Relaxed structures: Pm-3m NdZn(100) on I4/mmm Mn3Ga(001)

1 cell of NdZn(100) on 1 of Mn3Ga(001), with [001] along [100]; the film is strained by +4.1% and +4.1% in the plane and −6.7% along its normal. The learned potential PET-MAD placed the film on the substrate, for up to three pairs of terminations. DFT then relaxed up to 6 Å on each side of the interface, with the rest of the substrate held and the rest of the film rigid, and the same atoms of each slab alone.

The interface (4 Ga, 12 Mn, 4 Nd and 4 Zn atoms), relaxed in r2SCAN+rVV10:
24
Lattice="3.8025 0 0 0 3.8025 0 0 0 40.32" pbc="T T F"
Mn 0 0 6.996
Ga 1.901 1.901 6.996
Mn 1.901 0 8.815
Mn 0 1.901 8.815
Ga 0 0 10.635
Mn 1.901 1.901 10.635
Mn 1.901 0 12.455
Mn 0 1.901 12.455
Mn 0 0 14.275
Ga 1.901 1.901 14.275
Mn 1.902 0 16.082
Mn 0.001 1.901 16.082
Ga 0.001 0 17.862
Mn 1.902 1.901 17.888
Mn 1.902 0 19.729
Mn 0.001 1.902 19.729
Zn 1.902 1.901 21.386
Nd 0 0 22.576
Zn 1.901 1.901 24.317
Nd 3.801 0 26.14
Zn 1.9 1.901 27.844
Nd 3.799 3.8 29.64
Zn 1.906 1.895 31.478
Nd 0.005 3.792 33.059

The strained slab of Pm-3m NdZn(100) alone (4 Nd and 4 Zn atoms), relaxed in r2SCAN+rVV10:
8
Lattice="3.8025 0 0 0 3.8025 0 0 0 25.6" pbc="T T F"
Zn 1.915 1.909 6.715
Nd 0.012 0.007 8.311
Zn 1.916 1.915 10.152
Nd 0.009 0.014 11.966
Zn 1.91 1.915 13.67
Nd 0.007 0.011 15.466
Zn 1.916 1.908 17.304
Nd 0.016 0.004 18.885

The interface (4 Ga, 12 Mn, 4 Nd and 4 Zn atoms), relaxed in r2SCAN+rVV10:
24
Lattice="3.8025 0 0 0 3.8025 0 0 0 40.32" pbc="T T F"
Mn 1.901 0 6.972
Mn 0 1.901 6.972
Ga 0 0 8.792
Mn 1.901 1.901 8.792
Mn 1.901 0 10.612
Mn 0 1.901 10.612
Mn 0 0 12.431
Ga 1.901 1.901 12.431
Mn 1.901 0 14.251
Mn 0 1.901 14.251
Ga 3.801 0.001 16.059
Mn 1.9 1.902 16.064
Mn 1.899 0.002 17.9
Mn 3.8 1.903 17.89
Mn 3.797 0.007 19.713
Ga 1.895 1.905 19.776
Zn 3.795 1.911 21.45
Nd 1.89 0.022 22.671
Zn 3.79 1.913 24.48
Nd 1.893 0.005 26.334
Zn 3.795 1.907 28.038
Nd 1.892 0.003 29.834
Zn 3.8 1.9 31.673
Nd 1.9 3.798 33.253

The interface (4 Ga, 12 Mn, 4 Nd and 4 Zn atoms), relaxed in r2SCAN+rVV10:
24
Lattice="3.8025 0 0 0 3.8025 0 0 0 40.96" pbc="T T F"
Mn 0 0 6.688
Ga 1.901 1.901 6.688
Mn 1.901 0 8.508
Mn 0 1.901 8.508
Ga 0 0 10.327
Mn 1.901 1.901 10.327
Mn 1.901 0 12.147
Mn 0 1.901 12.147
Mn 0 0 13.967
Ga 1.901 1.901 13.967
Mn 1.912 0.002 15.748
Mn 0.009 1.904 15.752
Ga 0.02 0.006 17.497
Mn 1.919 1.905 17.554
Mn 1.929 0.007 19.311
Mn 0.013 1.923 19.554
Nd 1.248 0.642 22.055
Zn 3.193 2.542 23.838
Nd 1.292 0.65 25.562
Zn 3.208 2.55 27.368
Nd 1.307 0.649 29.072
Zn 3.212 2.548 30.895
Nd 1.31 0.643 32.728
Zn 3.213 2.544 34.324

The strained slab of Pm-3m NdZn(100) alone (4 Nd and 4 Zn atoms), relaxed in r2SCAN+rVV10:
8
Lattice="3.8025 0 0 0 3.8025 0 0 0 25.6" pbc="T T F"
Nd 1.351 0.666 6.688
Zn 3.251 2.567 8.185
Nd 1.348 0.667 10.121
Zn 3.248 2.569 11.934
Nd 1.347 0.668 13.637
Zn 3.253 2.567 15.461
Nd 1.35 0.662 17.294
Zn 3.253 2.563 18.89
